Relaxed structures from a DFT study of In on Si's site at the 90° Shockley partial in Si (Fd-3m)

They can include metastable forms and reference structures, such as a clean host or a free molecule. Learned potentials proposed many of the starting structures, and made any amorphous part.

The defect in the dipole's cell (InSi575, charge -1), relaxed in r2SCAN:
576
Lattice="18.8602 -18.9094 0.0129 21.0645 18.9094 -0.0214 0 0 15.3992" pbc="T T T"
Si 19.642 -16.15 0.02
Si 15.072 -12.995 0.016
Si 17.294 -12.2 0.019
Si 23.925 -12.163 0.009
Si 10.53 -9.867 0.008
Si 17.266 -9.835 0.022
Si 19.519 -6.695 0.021
Si 26.129 -6.7 0.001
Si 8.259 -5.887 0.01
Si 15.073 -5.898 0.01
Si 21.746 -5.904 0.01
Si 28.34 -5.932 0.022
Si 28.385 -3.587 0.03
Si 15.167 -3.528 0.002
Si 21.851 -3.543 0.01
Si 3.68 -2.759 0.021
Si 24.086 -2.754 0.002
Si 17.733 -0.386 0.004
Si 1.082 0.396 0.03
Si 34.017 2.705 0.014
Si 7.341 2.788 0.001
Si 20.259 2.752 0.005
Si 13.745 2.896 0.017
Si 29.33 3.43 0.045
Si 22.509 3.546 0.005
Si 36.226 3.55 0.006
Si 15.953 3.61 0.007
Si 29.358 5.827 0.02
Si 16.015 5.945 0.01
Si 22.616 5.903 0.004
Si 31.604 6.641 -0.002
Si 18.226 6.713 0.004
Si 24.86 6.678 0.007
Si 24.89 9.044 0.003
Si 11.647 9.063 -0.008
Si 18.249 9.059 0.006
Si 13.851 9.828 0.027
Si 27.124 9.826 0.014
Si 20.456 9.85 0
Si 20.421 12.206 -0.003
Si 27.102 12.202 0.002
Si 16.021 12.941 -0.011
Si 22.63 12.995 -0.004
Si 22.536 15.353 -0.007
Si 18.104 16.135 -0.011
Si 3.349 -0.4 0.081
Si 7.631 0.425 0.072
Si 13.827 12.16 0.059
Si 30.598 -2.855 0.157
Si 13.35 0.614 0.263
Si 31.136 -0.612 0.66
Si 11.137 0.616 1.255
Si 33.339 -0.611 1.659
Si 20.674 -9.898 1.81
Si 11.721 -3.426 1.806
Si 10.579 2.867 1.76
Si 16.324 -16.147 1.944
Si 18.524 -15.337 1.945
Si 18.425 -12.979 1.944
Si 25.024 -12.96 1.923
Si 13.892 -12.257 1.938
Si 20.651 -12.224 1.905
Si 13.86 -9.86 1.908
Si 27.189 -9.819 1.907
Si 16.087 -9.073 1.931
Si 22.835 -9.053 1.904
Si 29.406 -9.096 1.927
Si 9.426 -9.044 1.942
Si 29.399 -6.776 1.933
Si 16.172 -6.69 1.945
Si 22.828 -6.697 1.936
Si 9.435 -6.639 1.93
Si 18.409 -5.862 1.93
Si 25.043 -5.913 1.925
Si 11.687 -5.826 1.869
Si 25.141 -3.558 1.929
Si 4.834 -3.537 1.949
Si 18.504 -3.513 1.918
Si 33.748 -2.899 1.927
Si 14.059 -2.701 1.908
Si 20.768 -2.746 1.931
Si 21.046 -0.397 1.911
Si 27.612 -0.429 1.884
Si 23.318 0.393 1.863
Si 37.709 0.403 1.915
Si 23.62 2.741 1.918
Si 4.076 2.757 1.934
Si 16.966 2.761 1.937
Si 32.729 3.382 1.929
Si 19.193 3.549 1.933
Si 25.914 3.49 1.915
Si 6.227 3.607 1.905
Si 12.712 3.731 1.922
Si 32.718 5.798 1.919
Si 19.297 5.903 1.929
Si 25.987 5.867 1.921
Si 12.735 6.038 1.931
Si 14.949 6.742 1.935
Si 21.521 6.698 1.928
Si 8.342 6.767 1.862
Si 28.263 9.027 1.938
Si 14.955 9.069 1.946
Si 21.555 9.058 1.927
Si 17.154 9.85 1.93
Si 23.779 9.846 1.926
Si 17.117 12.192 1.928
Si 23.755 12.21 1.924
Si 19.309 12.99 1.923
Si 25.978 13.007 1.927
Si 19.211 15.34 1.915
Si 21.396 16.143 1.916
Si 21.081 18.502 1.927
Si 31.591 -6.011 2.021
Si 27.357 -2.787 1.956
Si 7.058 -2.709 1.957
Si 14.531 -0.372 2.009
Si 4.481 0.411 2.002
Si 16.747 0.408 1.96
Si 30.382 2.644 2.03
Si 28.249 6.628 1.96
Si 31.574 -3.687 2.09
Si 6.793 -0.343 2.107
Si 29.809 0.337 2.322
Si 11.235 -0.343 3.463
Si 34.243 0.325 3.678
Si 9.468 3.683 3.695
Si 26.083 -9.073 3.839
Si 12.771 -9.034 3.847
Si 12.793 -6.634 3.825
Si 10.661 -2.65 3.754
Si 24.091 -2.735 3.849
Si 24.305 -0.388 3.824
Si 36.562 -0.417 3.784
Si 1.103 0.407 3.846
Si 26.52 0.379 3.776
Si 33.972 2.686 3.829
Si 13.686 2.784 3.828
Si 22.523 3.541 3.845
Si 36.19 3.509 3.837
Si 22.628 5.904 3.847
Si 9.45 6.008 3.764
Si 24.875 6.682 3.844
Si 24.908 9.059 3.845
Si 20.413 12.195 3.848
Si 27.146 12.25 3.847
Si 22.62 12.985 3.846
Si 22.519 15.341 3.841
Si 18.107 16.146 3.838
Si 19.648 -16.142 3.869
Si 21.834 -15.338 3.87
Si 15.046 -13.045 3.859
Si 21.732 -12.987 3.862
Si 17.249 -12.234 3.861
Si 23.926 -12.194 3.858
Si 10.544 -9.871 3.863
Si 17.108 -9.9 3.859
Si 23.882 -9.851 3.856
In 19.484 -9.06 3.86
Si 26.089 -6.744 3.85
Si 19.528 -6.54 3.857
Si 28.304 -6.042 3.854
Si 15.056 -5.871 3.864
Si 21.759 -5.858 3.856
Si 8.322 -5.806 3.864
Si 28.33 -3.734 3.863
Si 34.816 -3.611 3.88
Si 15.129 -3.493 3.87
Si 21.875 -3.519 3.852
Si 8.311 -3.391 3.854
Si 3.655 -2.768 3.864
Si 17.422 -2.737 3.867
Si 3.335 -0.408 3.87
Si 17.722 -0.388 3.921
Si 13.432 0.426 3.901
Si 19.995 0.398 3.872
Si 20.272 2.749 3.855
Si 26.989 2.704 3.877
Si 7.295 2.891 3.857
Si 15.901 3.558 3.857
Si 29.356 5.821 3.916
Si 15.992 5.91 3.859
Si 31.608 6.633 3.855
Si 18.208 6.69 3.853
Si 11.642 6.774 3.852
Si 18.237 9.04 3.85
Si 11.641 9.094 3.859
Si 13.858 9.818 3.878
Si 20.445 9.839 3.852
Si 27.147 9.858 3.855
Si 13.84 12.14 3.91
Si 16.018 12.957 3.862
Si 30.463 -2.872 4.025
Si 29.324 3.423 3.979
Si 7.705 0.601 4.124
Si 29.907 -0.621 4.53
Si 9.909 0.606 5.124
Si 27.694 -0.615 5.522
Si 10.446 2.851 5.628
Si 11.711 -3.436 5.739
Si 33.411 -0.436 5.716
Si 37.696 0.394 5.704
Si 8.356 6.748 5.715
Si 21.103 18.509 5.742
Si 16.299 -16.157 5.785
Si 18.507 -15.35 5.792
Si 18.414 -12.989 5.786
Si 25.022 -12.945 5.797
Si 13.936 -12.208 5.783
Si 20.642 -12.237 5.822
Si 13.881 -9.828 5.793
Si 27.196 -9.828 5.759
Si 9.424 -9.05 5.79
Si 16.105 -9.058 5.79
Si 22.823 -9.071 5.811
Si 29.401 -9.066 5.793
Si 16.187 -6.685 5.774
Si 22.809 -6.719 5.778
Si 29.396 -6.743 5.802
Si 9.434 -6.649 5.786
Si 31.6 -6.002 5.843
Si 18.421 -5.859 5.788
Si 25.02 -5.947 5.776
Si 11.681 -5.834 5.763
Si 4.819 -3.554 5.78
Si 25.089 -3.609 5.777
Si 18.518 -3.516 5.803
Si 27.298 -2.898 5.769
Si 33.703 -2.797 5.785
Si 7.028 -2.711 5.771
Si 14.019 -2.695 5.818
Si 20.781 -2.745 5.779
Si 21.063 -0.398 5.793
Si 4.32 0.405 5.821
Si 16.589 0.414 5.846
Si 23.303 0.406 5.773
Si 4.08 2.768 5.783
Si 16.954 2.755 5.784
Si 23.599 2.755 5.781
Si 19.189 3.542 5.776
Si 25.873 3.527 5.781
Si 32.854 3.504 5.787
Si 6.236 3.629 5.801
Si 12.659 3.585 5.754
Si 12.703 5.93 5.762
Si 19.295 5.9 5.777
Si 25.971 5.893 5.78
Si 32.781 5.878 5.777
Si 14.915 6.699 5.784
Si 21.523 6.689 5.773
Si 28.227 6.662 5.81
Si 14.938 9.038 5.799
Si 21.555 9.049 5.773
Si 28.254 9.048 5.787
Si 17.145 9.818 5.776
Si 23.779 9.833 5.772
Si 17.12 12.159 5.772
Si 23.75 12.198 5.768
Si 19.305 12.989 5.771
Si 25.971 12.992 5.77
Si 19.215 15.346 5.766
Si 21.403 16.147 5.766
Si 20.662 -9.912 5.911
Si 31.577 -3.68 5.898
Si 6.528 -0.377 5.883
Si 14.267 -0.333 5.947
Si 30.632 2.676 5.89
Si 31.227 0.368 6.177
Si 9.815 -0.375 7.309
Si 26.775 0.33 7.539
Si 10.409 -2.683 7.596
Si 24.452 -0.412 7.64
Si 34.517 0.371 7.601
Si 9.465 3.675 7.587
Si 9.443 5.998 7.641
Si 19.642 -16.15 7.717
Si 21.84 -15.373 7.734
Si 15.072 -12.995 7.713
Si 21.75 -13.027 7.729
Si 17.295 -12.201 7.715
Si 23.926 -12.163 7.715
Si 10.529 -9.867 7.726
Si 17.266 -9.835 7.703
Si 23.936 -9.817 7.722
Si 12.756 -9.055 7.71
Si 19.502 -9.062 7.74
Si 26.135 -9.04 7.7
Si 12.813 -6.668 7.676
Si 19.519 -6.695 7.701
Si 26.129 -6.699 7.7
Si 8.259 -5.887 7.71
Si 15.073 -5.898 7.7
Si 21.747 -5.903 7.706
Si 28.34 -5.932 7.723
Si 28.386 -3.587 7.731
Si 34.808 -3.633 7.685
Si 8.186 -3.514 7.698
Si 15.167 -3.529 7.706
Si 21.851 -3.543 7.707
Si 3.68 -2.759 7.719
Si 24.087 -2.754 7.7
Si 17.433 -2.727 7.718
Si 17.733 -0.385 7.723
Si 36.726 -0.411 7.663
Si 1.082 0.396 7.729
Si 19.977 0.404 7.697
Si 27.023 2.691 7.668
Si 34.016 2.705 7.713
Si 7.341 2.788 7.701
Si 20.259 2.752 7.707
Si 13.745 2.896 7.716
Si 29.33 3.429 7.747
Si 22.509 3.546 7.706
Si 36.226 3.55 7.704
Si 15.953 3.61 7.707
Si 29.358 5.827 7.723
Si 16.015 5.944 7.708
Si 22.616 5.903 7.704
Si 31.604 6.641 7.7
Si 11.647 6.741 7.682
Si 18.226 6.713 7.702
Si 24.86 6.678 7.707
Si 24.89 9.044 7.703
Si 11.646 9.063 7.689
Si 18.249 9.059 7.703
Si 13.851 9.828 7.723
Si 27.124 9.826 7.714
Si 20.456 9.85 7.697
Si 20.421 12.206 7.696
Si 27.102 12.202 7.701
Si 16.021 12.942 7.689
Si 22.63 12.995 7.694
Si 22.536 15.353 7.692
Si 18.104 16.135 7.689
Si 3.35 -0.4 7.781
Si 7.631 0.425 7.771
Si 13.826 12.16 7.757
Si 30.598 -2.854 7.858
Si 13.35 0.614 7.962
Si 31.136 -0.611 8.362
Si 11.136 0.616 8.953
Si 33.341 -0.605 9.362
Si 11.719 -3.425 9.507
Si 10.581 2.867 9.458
Si 16.326 -16.144 9.641
Si 18.528 -15.344 9.644
Si 18.426 -12.986 9.637
Si 25.028 -12.962 9.624
Si 13.897 -12.255 9.637
Si 20.635 -12.2 9.637
Si 13.891 -9.861 9.629
Si 27.208 -9.821 9.616
Si 16.135 -9.065 9.633
Si 29.421 -9.096 9.631
Si 9.417 -9.044 9.649
Si 22.81 -9.045 9.634
Si 29.403 -6.776 9.633
Si 16.169 -6.687 9.638
Si 22.834 -6.694 9.631
Si 9.434 -6.639 9.631
Si 18.418 -5.908 9.63
Si 25.05 -5.912 9.625
Si 11.687 -5.825 9.57
Si 25.14 -3.559 9.627
Si 4.834 -3.539 9.647
Si 18.516 -3.541 9.639
Si 33.749 -2.894 9.628
Si 20.769 -2.752 9.629
Si 14.056 -2.7 9.609
Si 21.045 -0.399 9.613
Si 27.611 -0.43 9.584
Si 23.317 0.389 9.564
Si 37.71 0.404 9.614
Si 4.084 2.741 9.642
Si 23.619 2.738 9.619
Si 16.964 2.768 9.641
Si 32.733 3.385 9.63
Si 25.912 3.488 9.616
Si 6.23 3.604 9.607
Si 19.192 3.551 9.634
Si 12.713 3.732 9.62
Si 32.72 5.801 9.621
Si 19.296 5.905 9.629
Si 25.985 5.865 9.621
Si 12.737 6.039 9.629
Si 14.95 6.744 9.633
Si 21.52 6.699 9.628
Si 8.347 6.765 9.564
Si 28.256 9.026 9.641
Si 14.958 9.071 9.642
Si 21.553 9.058 9.626
Si 23.777 9.845 9.625
Si 17.156 9.85 9.627
Si 17.118 12.193 9.627
Si 23.754 12.21 9.623
Si 19.31 12.99 9.622
Si 25.978 13.005 9.625
Si 19.212 15.34 9.614
Si 21.397 16.143 9.615
Si 21.082 18.501 9.626
Si 20.596 -9.839 9.652
Si 31.594 -6.01 9.721
Si 27.356 -2.787 9.657
Si 7.059 -2.712 9.656
Si 14.53 -0.371 9.71
Si 4.486 0.4 9.705
Si 16.743 0.417 9.668
Si 30.383 2.645 9.732
Si 28.246 6.627 9.661
Si 31.576 -3.685 9.79
Si 6.797 -0.347 9.807
Si 29.808 0.338 10.023
Si 11.233 -0.342 11.161
Si 34.253 0.338 11.378
Si 9.473 3.681 11.395
Si 26.096 -9.072 11.539
Si 12.775 -9.034 11.547
Si 12.794 -6.633 11.524
Si 24.074 -2.761 11.548
Si 10.658 -2.649 11.453
Si 24.293 -0.407 11.524
Si 36.566 -0.415 11.484
Si 1.105 0.403 11.546
Si 26.511 0.368 11.475
Si 33.988 2.704 11.528
Si 13.685 2.786 11.527
Si 22.522 3.54 11.544
Si 36.212 3.534 11.536
Si 22.626 5.904 11.547
Si 9.456 6.005 11.464
Si 24.872 6.682 11.543
Si 24.902 9.058 11.545
Si 20.412 12.195 11.548
Si 27.144 12.25 11.546
Si 22.619 12.983 11.546
Si 22.517 15.338 11.54
Si 18.109 16.148 11.538
Si 19.65 -16.147 11.569
Si 21.838 -15.348 11.57
Si 15.066 -13.009 11.558
Si 21.735 -12.995 11.563
Si 17.291 -12.213 11.561
Si 23.928 -12.196 11.558
Si 10.544 -9.872 11.563
Si 23.894 -9.851 11.556
Si 17.263 -9.846 11.559
Si 19.491 -9.062 11.558
Si 19.519 -6.7 11.556
Si 26.094 -6.744 11.55
Si 28.309 -6.041 11.554
Si 15.058 -5.872 11.563
Si 21.745 -5.908 11.556
Si 8.321 -5.807 11.564
Si 28.331 -3.734 11.563
Si 21.847 -3.551 11.552
Si 34.818 -3.609 11.579
Si 15.128 -3.494 11.569
Si 8.31 -3.393 11.554
Si 3.654 -2.775 11.564
Si 17.422 -2.741 11.566
Si 3.335 -0.418 11.57
Si 17.721 -0.389 11.622
Si 13.43 0.428 11.6
Si 19.994 0.398 11.572
Si 20.271 2.75 11.555
Si 26.984 2.696 11.576
Si 7.301 2.888 11.556
Si 15.898 3.568 11.557
Si 29.354 5.819 11.615
Si 15.991 5.916 11.559
Si 31.606 6.632 11.554
Si 18.208 6.692 11.552
Si 11.647 6.773 11.552
Si 18.237 9.041 11.55
Si 11.657 9.093 11.558
Si 13.869 9.82 11.578
Si 20.444 9.839 11.551
Si 27.138 9.858 11.554
Si 13.844 12.141 11.61
Si 16.021 12.959 11.562
Si 30.464 -2.87 11.725
Si 29.321 3.42 11.679
Si 7.707 0.598 11.824
Si 29.907 -0.62 12.231
Si 9.91 0.606 12.826
Si 27.693 -0.617 13.222
Si 10.447 2.85 13.329
Si 27.216 -9.83 13.45
Si 11.709 -3.435 13.437
Si 33.414 -0.43 13.413
Si 37.697 0.396 13.404
Si 8.361 6.745 13.412
Si 21.103 18.509 13.442
Si 16.301 -16.154 13.487
Si 18.51 -15.356 13.492
Si 18.415 -12.996 13.491
Si 25.027 -12.948 13.495
Si 13.94 -12.206 13.484
Si 20.627 -12.21 13.489
Si 13.913 -9.83 13.471
Si 20.584 -9.85 13.468
Si 16.153 -9.051 13.487
Si 22.799 -9.064 13.481
Si 29.416 -9.065 13.488
Si 9.415 -9.05 13.483
Si 16.183 -6.682 13.48
Si 22.815 -6.716 13.483
Si 29.4 -6.743 13.501
Si 9.432 -6.649 13.484
Si 31.603 -6 13.543
Si 18.429 -5.906 13.487
Si 25.027 -5.947 13.475
Si 11.68 -5.833 13.462
Si 4.818 -3.555 13.481
Si 25.088 -3.61 13.478
Si 18.53 -3.544 13.48
Si 27.297 -2.899 13.468
Si 20.782 -2.751 13.48
Si 33.704 -2.792 13.483
Si 7.029 -2.715 13.471
Si 14.017 -2.695 13.517
Si 21.063 -0.401 13.49
Si 4.324 0.393 13.517
Si 16.584 0.422 13.539
Si 23.302 0.402 13.472
Si 4.088 2.753 13.474
Si 16.951 2.761 13.48
Si 23.598 2.752 13.48
Si 19.188 3.544 13.475
Si 25.872 3.525 13.48
Si 32.858 3.507 13.486
Si 6.24 3.625 13.498
Si 12.659 3.585 13.455
Si 12.705 5.93 13.463
Si 19.294 5.902 13.476
Si 25.969 5.891 13.479
Si 32.784 5.881 13.474
Si 14.916 6.701 13.486
Si 21.522 6.69 13.473
Si 28.224 6.662 13.508
Si 14.941 9.039 13.502
Si 21.553 9.05 13.474
Si 28.248 9.047 13.483
Si 17.147 9.819 13.478
Si 23.777 9.833 13.473
Si 17.121 12.16 13.472
Si 23.749 12.198 13.468
Si 19.306 12.989 13.471
Si 25.971 12.99 13.471
Si 19.216 15.346 13.465
Si 21.404 16.146 13.466
Si 31.58 -3.678 13.597
Si 6.532 -0.382 13.582
Si 14.265 -0.332 13.645
Si 30.635 2.678 13.588
Si 31.229 0.37 13.875
Si 9.815 -0.375 15.01
Si 26.775 0.33 15.238
Si 10.409 -2.684 15.297
Si 24.452 -0.412 15.34
Si 34.517 0.371 15.302
Si 9.465 3.675 15.287
Si 9.443 5.998 15.341
Si 21.84 -15.373 15.404
Si 21.749 -13.027 15.399
Si 23.937 -9.817 15.394
Si 12.757 -9.054 15.384
Si 19.502 -9.062 15.383
Si 26.135 -9.04 15.37
Si 12.813 -6.668 15.373
Si 34.809 -3.634 15.383
Si 8.186 -3.514 15.398
Si 17.434 -2.728 15.391
Si 36.726 -0.411 15.362
Si 19.977 0.404 15.392
Si 27.023 2.691 15.366
Si 11.647 6.741 15.382
